Relaxed structures: Pm-3m Ni3Ge(111) on Fm-3m Ni(111)

1 cell of Ni3Ge(111) on 4 of Ni(111), with [1-10] along [10-1]; the film is strained by −1.5% and −1.5% in the plane and +1.3% along its normal. The learned potential PET-MAD placed the film on the substrate, for up to three pairs of terminations. DFT then relaxed up to 6 Å on each side of the interface, with the rest of the substrate held and the rest of the film rigid, and the same atoms of each slab alone.

The interface (6 Ge and 42 Ni atoms), relaxed in r2SCAN+rVV10:
48
Lattice="4.9059 0 0 -2.4529 4.2486 0 0 0 35.84" pbc="T T F"
Ni 1.226 0.708 6.752
Ni 3.679 0.708 6.752
Ni 0 2.832 6.752
Ni 2.453 2.832 6.752
Ni 0 1.416 8.754
Ni 2.453 1.416 8.754
Ni -1.227 3.541 8.754
Ni 1.226 3.541 8.754
Ni 0 0 10.757
Ni 2.453 0 10.757
Ni -1.227 2.124 10.757
Ni 1.226 2.124 10.757
Ni 1.225 0.709 12.754
Ni 3.677 0.709 12.754
Ni -0.002 2.834 12.754
Ni 2.45 2.834 12.771
Ni -0.001 1.417 14.733
Ni 2.45 1.42 14.757
Ni -1.231 3.541 14.757
Ni 1.223 3.543 14.758
Ni 2.45 0.003 16.728
Ni -0.003 0.012 16.751
Ni -1.218 2.12 16.752
Ni 1.215 2.122 16.751
Ni 1.234 0.706 18.775
Ni 3.67 0.706 18.776
Ni -0.002 2.843 18.776
Ge 2.452 2.834 18.782
Ge 0.001 1.419 20.828
Ni 2.454 1.42 20.834
Ni -1.226 3.543 20.835
Ni 1.228 3.543 20.834
Ni 0 0.004 22.886
Ge 2.454 0.003 22.892
Ni -1.226 2.127 22.885
Ni 1.225 2.126 22.885
Ni 1.229 0.711 24.946
Ni 3.681 0.71 24.947
Ni 0.001 2.835 24.947
Ge 2.455 2.835 24.942
Ge 0.002 1.42 26.999
Ni 2.454 1.413 26.987
Ni 1.219 3.548 26.989
Ni -1.221 3.55 26.988
Ni 0.001 0.006 29.001
Ni -1.222 2.126 28.997
Ni 1.227 2.128 28.999
Ge 2.454 0.005 29.132

The strained slab of Pm-3m Ni3Ge(111) alone (6 Ge and 18 Ni atoms), relaxed in r2SCAN+rVV10:
24
Lattice="4.9059 0 0 -2.4529 4.2486 0 0 0 24" pbc="T T F"
Ge 2.447 2.844 6.749
Ni 1.218 0.722 6.908
Ni 3.675 0.719 6.902
Ni -0.006 2.843 6.9
Ge -0.001 1.423 8.911
Ni 2.452 1.425 8.919
Ni -1.231 3.544 8.918
Ni 1.227 3.544 8.916
Ni -0.001 0.008 10.967
Ge 2.452 0.006 10.969
Ni -1.227 2.13 10.969
Ni 1.224 2.13 10.968
Ni 1.228 0.713 13.025
Ni 3.68 0.712 13.026
Ni 0 2.837 13.026
Ge 2.454 2.837 13.021
Ge 0.001 1.422 15.078
Ni 2.454 1.415 15.066
Ni -1.221 3.552 15.067
Ni 1.218 3.55 15.068
Ni 0 0.008 17.08
Ni -1.223 2.128 17.076
Ni 1.226 2.13 17.078
Ge 2.453 0.007 17.211
